Relaxed crystal structures

Cd2Sn3O8 (C2/m), relaxed in r2SCAN:
{"group": "C2/m", "cell": {"a": 10.9, "b": 6.31, "c": 5.377, "beta": 107.23}, "sites": [["Cd", "4i", 0.2858, 0, 0.867], ["Sn", "2a", 0, 0, 0], ["Sn", "4h", 0, 0.2588, 0.5], ["O", "4i", 0.1005, 0, 0.3953], ["O", "4i", 0.3939, 0, 0.5807], ["O", "8j", 0.1122, 0.222, 0.8841]]}
